Relaxed structures: Pa-3 PdSb2(111) on R-3m RbTmO2(0001)

2 cells of PdSb2(111) on 14 of RbTmO2(0001), with [10-1] along [5-1-40]; the film is strained by −2.0% and −2.0% in the plane and +2.2% along its normal. The learned potential PET-MAD placed the film on the substrate, for up to three pairs of terminations. DFT then relaxed up to 6 Å on each side of the interface, with the rest of the substrate held and the rest of the film rigid, and the same atoms of each slab alone.

The interface (84 O, 32 Pd, 42 Rb, 64 Sb and 42 Tm atoms), relaxed in r2SCAN+rVV10:
264
Lattice="-1.7016 -8.842 0 15.3147 -2.9473 0 0 0 50.4" pbc="T T F"
Rb 1.575 -8.917 6.822
Rb 8.382 -8.917 6.822
Rb -0.126 -5.969 6.822
Rb 6.68 -5.97 6.822
Rb 13.487 -5.97 6.822
Rb 4.979 -3.022 6.822
Rb 11.785 -3.022 6.822
O 10.146 -9.858 8.67
O 1.638 -6.911 8.67
O 8.445 -6.911 8.67
O -0.064 -3.964 8.67
O 6.743 -3.964 8.67
O 13.55 -3.964 8.67
O 5.041 -1.017 8.67
O 6.847 -9.797 8.775
O 13.653 -9.797 8.775
O 5.145 -6.85 8.775
O 11.952 -6.85 8.775
O 3.443 -3.903 8.775
O 10.25 -3.903 8.775
O 1.742 -0.955 8.775
Tm 11.916 -10.801 9.781
Tm 3.408 -7.854 9.781
Tm 10.215 -7.854 9.781
Tm 1.707 -4.907 9.781
Tm 8.513 -4.907 9.781
Tm 0.005 -1.96 9.781
Tm 6.812 -1.96 9.781
Tm -0.013 -7.865 9.929
Tm 6.793 -7.865 9.929
Tm 13.6 -7.865 9.929
Tm 5.092 -4.917 9.929
Tm 11.898 -4.917 9.929
Tm 3.39 -1.97 9.929
Tm 10.197 -1.97 9.929
O 5.067 -8.861 11.02
O 11.873 -8.861 11.02
O 3.365 -5.914 11.02
O 10.172 -5.914 11.02
O 1.664 -2.966 11.02
O 8.47 -2.966 11.02
O 15.277 -2.966 11.02
O 1.724 -8.825 11.073
O 8.53 -8.825 11.073
O 0.022 -5.878 11.073
O 6.829 -5.878 11.073
O 13.635 -5.878 11.073
O 5.127 -2.93 11.073
O 11.934 -2.93 11.073
Rb 6.807 -9.824 13.125
Rb 10.21 -9.824 13.125
Rb 13.613 -9.824 13.125
Rb 1.702 -6.877 13.125
Rb 5.105 -6.877 13.125
Rb 8.508 -6.877 13.125
Rb 11.912 -6.877 13.125
Rb 0 -3.93 13.125
Rb 3.403 -3.93 13.125
Rb 6.807 -3.93 13.125
Rb 10.21 -3.93 13.125
Rb 13.613 -3.93 13.125
Rb 1.702 -0.982 13.125
Rb 5.105 -0.982 13.125
O 11.912 -10.807 15.232
O 0 -7.859 15.232
O 3.403 -7.86 15.232
O 6.807 -7.859 15.232
O 10.21 -7.859 15.232
O 13.613 -7.86 15.232
O 1.702 -4.912 15.232
O 5.105 -4.912 15.232
O 8.508 -4.912 15.232
O 11.912 -4.912 15.232
O 0 -1.965 15.232
O 3.403 -1.965 15.232
O 6.807 -1.965 15.232
O 10.21 -1.965 15.232
Tm 1.702 -8.842 16.355
Tm 5.105 -8.842 16.355
Tm 8.508 -8.842 16.355
Tm 11.912 -8.842 16.355
Tm 0 -5.895 16.355
Tm 3.403 -5.895 16.355
Tm 6.807 -5.895 16.355
Tm 10.21 -5.895 16.355
Tm 13.613 -5.895 16.355
Tm 1.702 -2.947 16.355
Tm 5.105 -2.947 16.355
Tm 8.508 -2.947 16.355
Tm 11.912 -2.947 16.355
Tm 0 0 16.355
O 6.807 -9.824 17.479
O 10.21 -9.824 17.479
O 13.613 -9.824 17.479
O 1.702 -6.877 17.479
O 5.105 -6.877 17.479
O 8.508 -6.877 17.479
O 11.912 -6.877 17.479
O 0 -3.93 17.479
O 3.403 -3.93 17.479
O 6.807 -3.93 17.479
O 10.21 -3.93 17.479
O 13.613 -3.93 17.479
O 1.702 -0.982 17.479
O 5.105 -0.982 17.479
Rb 11.912 -10.807 19.585
Rb 0 -7.859 19.585
Rb 3.403 -7.86 19.585
Rb 6.807 -7.859 19.585
Rb 10.21 -7.859 19.585
Rb 13.613 -7.86 19.585
Rb 1.702 -4.912 19.585
Rb 5.105 -4.912 19.585
Rb 8.508 -4.912 19.585
Rb 11.912 -4.912 19.585
Rb 0 -1.965 19.585
Rb 3.403 -1.965 19.585
Rb 6.807 -1.965 19.585
Rb 10.21 -1.965 19.585
O 1.678 -8.853 21.639
O 8.489 -8.857 21.647
O -0.025 -5.906 21.647
O 6.788 -5.912 21.64
O 5.084 -2.96 21.635
O 11.89 -2.958 21.649
O -1.675 -8.822 21.696
O 5.138 -8.828 21.692
O 11.94 -8.822 21.705
O 3.431 -5.88 21.684
O 10.246 -5.881 21.697
O 13.588 -5.91 21.653
O 1.726 -2.933 21.687
O 8.541 -2.928 21.69
Tm 3.412 -9.82 22.747
Tm 1.709 -6.873 22.749
Tm 8.521 -6.878 22.749
Tm 6.816 -3.925 22.744
Tm 10.218 -9.818 22.763
Tm 0.007 -3.926 22.759
Tm 13.622 -3.925 22.761
Tm 6.795 -9.833 22.885
Tm 13.602 -9.83 22.89
Tm 5.096 -6.886 22.879
Tm 11.902 -6.884 22.897
Tm 3.389 -3.939 22.858
Tm 10.203 -3.936 22.877
Tm 1.689 -0.988 22.878
O 11.865 -10.833 23.842
O 3.359 -7.885 23.828
O 1.663 -4.937 23.836
O 8.469 -4.935 23.819
O -0.041 -1.99 23.836
O 6.756 -1.996 23.833
O 8.56 -10.772 23.936
O 10.159 -7.886 23.854
O 0.06 -7.825 23.929
O 6.868 -7.83 23.928
O 13.676 -7.83 23.94
O 5.162 -4.887 23.908
O 11.968 -4.878 23.934
O 3.453 -1.933 23.907
Rb 1.818 -8.775 25.827
Rb 6.976 -5.83 25.804
Rb 5.111 -2.937 25.792
Rb 11.991 -2.889 25.833
Rb 8.587 -8.788 25.879
Rb 0.137 -5.836 25.859
Rb 13.735 -5.845 25.866
Sb 4.595 -9.393 28.455
Sb 10.754 -5.476 28.571
Sb 1.997 -1.85 28.77
Sb 5.928 -4.564 29.04
Sb 13.751 -3.569 29.074
Pd 6.154 -7.198 29.23
Sb 13.6 -8.759 29.29
Pd 4.484 -2.321 29.517
Pd 1.862 -8.608 29.69
Pd 11.104 -7.996 29.757
Pd 13.103 -6.124 29.752
Sb 8.646 -7.135 29.986
Pd 7.171 -2.575 30.049
Sb 3.763 -6.895 30.188
Pd -1.006 -8.911 30.274
Pd 11.586 -3.751 30.516
Sb 0.123 -2.818 30.807
Sb 0.474 -6.765 30.938
Sb 9.053 -4.136 30.866
Sb 10.453 -10.146 30.99
Sb 6.481 -9.202 31.019
Sb 3.559 -4.149 31.082
Sb 3.054 -9.738 31.915
Sb 11.631 -6.622 32.016
Pd 8.257 -10.684 32.404
Pd 1.367 -4.726 32.446
Pd 0.559 -9.094 32.526
Pd 12.443 -9.113 32.455
Pd 4.778 -7.774 32.496
Pd 9.028 -6.248 32.5
Pd 13.375 -4.732 32.496
Pd 5.646 -3.347 32.489
Sb 13.292 -11.57 32.865
Sb 6.481 -5.793 32.957
Sb 8.607 -8.45 33.905
Sb 3.138 -6.202 33.905
Sb -0.699 -5.525 33.906
Sb 11.646 -3.254 33.905
Sb 1.801 -2.555 33.905
Sb 7.809 -2.578 33.906
Sb 5.229 -8.908 34.839
Sb 11.229 -8.935 34.838
Sb 1.396 -8.225 34.838
Sb 13.738 -5.961 34.839
Sb 9.904 -5.277 34.838
Sb 4.423 -3.041 34.838
Sb 13.328 -11.637 35.797
Sb 6.521 -5.743 35.797
Pd 10.775 -11.148 36.289
Pd 3.115 -9.672 36.284
Pd 7.37 -8.2 36.288
Pd -0.285 -6.724 36.288
Pd 11.623 -6.725 36.284
Pd 3.968 -5.253 36.289
Pd 8.223 -3.777 36.288
Pd 0.563 -2.305 36.288
Sb 8.224 -10.655 36.786
Sb 1.417 -4.761 36.786
Sb 13.351 -8.155 37.732
Sb 3.493 -7.463 37.735
Sb 9.517 -7.498 37.735
Sb 12.001 -4.516 37.735
Sb 6.544 -2.26 37.732
Sb 2.711 -1.603 37.735
Sb 11.591 -10.166 38.639
Sb 6.112 -7.985 38.64
Sb 0.153 -7.916 38.639
Sb 8.661 -4.969 38.639
Sb 14.62 -5.037 38.64
Sb 4.785 -4.272 38.639
Sb 8.225 -10.657 39.666
Sb 1.419 -4.763 39.666
Pd 13.327 -11.637 39.987
Pd 6.52 -5.742 39.987
Pd 5.658 -10.162 40.132
Pd 9.935 -8.679 40.129
Pd 2.269 -7.236 40.132
Pd 14.167 -7.215 40.132
Pd 10.777 -4.288 40.132
Pd 3.129 -2.784 40.129
Sb 3.121 -9.676 40.726
Sb 11.629 -6.728 40.726
Sb 13.696 -9.475 41.501
Sb 8.208 -7.144 41.494
Sb 4.459 -6.503 41.496
Sb 6.89 -3.58 41.501
Sb 12.967 -3.555 41.496
Sb 1.402 -1.25 41.494
Sb 11.004 -9.438 42.526
Sb 5.783 -8.842 42.525
Sb 1.074 -7.785 42.525
Sb 14.291 -5.894 42.525
Sb 9.582 -4.838 42.525
Sb 4.197 -3.543 42.526
Sb 3.12 -9.67 43.605
Sb 11.628 -6.723 43.605

The strained slab of Pa-3 PdSb2(111) alone (32 Pd and 64 Sb atoms), relaxed in r2SCAN+rVV10:
96
Lattice="-1.7016 -8.842 0 15.3147 -2.9473 0 0 0 28.8" pbc="T T F"
Sb 4.486 -9.386 6.82
Sb 10.816 -5.414 7.009
Sb 5.982 -4.545 7.092
Sb 2.013 -1.812 7.122
Pd 6.166 -7.161 7.511
Sb 13.744 -3.587 7.548
Pd 4.462 -2.445 7.804
Sb 13.51 -8.917 8.143
Pd 2.031 -8.681 8.082
Pd 11.033 -7.914 8.113
Pd 13.127 -6.162 8.201
Sb 8.598 -7.086 8.405
Pd 7.119 -2.612 8.385
Sb 3.868 -6.869 8.604
Pd -0.953 -8.864 8.651
Pd 11.591 -3.743 9.021
Sb 0.191 -2.818 9.178
Sb 6.477 -9.216 9.331
Sb 9.032 -4.107 9.257
Sb 10.473 -10.108 9.374
Sb 0.69 -6.839 9.397
Sb 3.622 -4.156 9.483
Sb 4.832 -0.931 10.296
Sb 11.658 -6.627 10.423
Pd 8.292 -10.668 10.809
Pd 12.512 -9.115 10.843
Pd 0.623 -9.101 10.926
Pd 4.83 -7.786 10.897
Pd 9.052 -6.24 10.904
Pd 1.432 -4.715 10.852
Pd 13.437 -4.739 10.901
Pd 5.707 -3.359 10.891
Sb 13.353 -11.572 11.277
Sb 6.516 -5.798 11.365
Sb 8.664 -8.446 12.309
Sb 3.195 -6.197 12.309
Sb -0.642 -5.521 12.31
Sb 11.703 -3.25 12.309
Sb 1.857 -2.551 12.309
Sb 7.866 -2.573 12.31
Sb 5.286 -8.904 13.243
Sb 11.286 -8.931 13.242
Sb 1.452 -8.22 13.242
Sb 13.794 -5.957 13.243
Sb 9.96 -5.273 13.242
Sb 4.479 -3.037 13.242
Sb 13.385 -11.633 14.201
Sb 6.578 -5.739 14.201
Pd 10.831 -11.143 14.693
Pd 3.172 -9.668 14.688
Pd 7.426 -8.196 14.692
Pd -0.229 -6.72 14.692
Pd 11.68 -6.721 14.688
Pd 4.025 -5.249 14.693
Pd 8.279 -3.773 14.692
Pd 0.62 -2.301 14.692
Sb 8.28 -10.651 15.19
Sb 1.474 -4.756 15.19
Sb 13.407 -8.15 16.137
Sb 3.549 -7.459 16.139
Sb 9.574 -7.493 16.139
Sb 12.057 -4.512 16.139
Sb 6.601 -2.256 16.137
Sb 2.767 -1.599 16.139
Sb 11.648 -10.162 17.043
Sb 6.169 -7.98 17.044
Sb 0.209 -7.912 17.043
Sb 8.717 -4.965 17.043
Sb 14.677 -5.033 17.044
Sb 4.841 -4.267 17.043
Sb 8.282 -10.653 18.07
Sb 1.476 -4.758 18.07
Pd 13.383 -11.633 18.391
Pd 6.577 -5.738 18.391
Pd 5.715 -10.158 18.536
Pd 9.992 -8.674 18.534
Pd 2.326 -7.231 18.536
Pd 14.223 -7.211 18.536
Pd 10.834 -4.284 18.536
Pd 3.185 -2.78 18.534
Sb 3.177 -9.671 19.13
Sb 11.686 -6.724 19.13
Sb 13.753 -9.47 19.905
Sb 8.265 -7.14 19.898
Sb 4.516 -6.498 19.9
Sb 6.946 -3.576 19.905
Sb 13.024 -3.551 19.9
Sb 1.458 -1.246 19.898
Sb 11.06 -9.434 20.93
Sb 5.839 -8.838 20.929
Sb 1.131 -7.781 20.93
Sb 14.347 -5.89 20.929
Sb 9.639 -4.834 20.93
Sb 4.254 -3.539 20.93
Sb 3.176 -9.666 22.009
Sb 11.684 -6.719 22.009
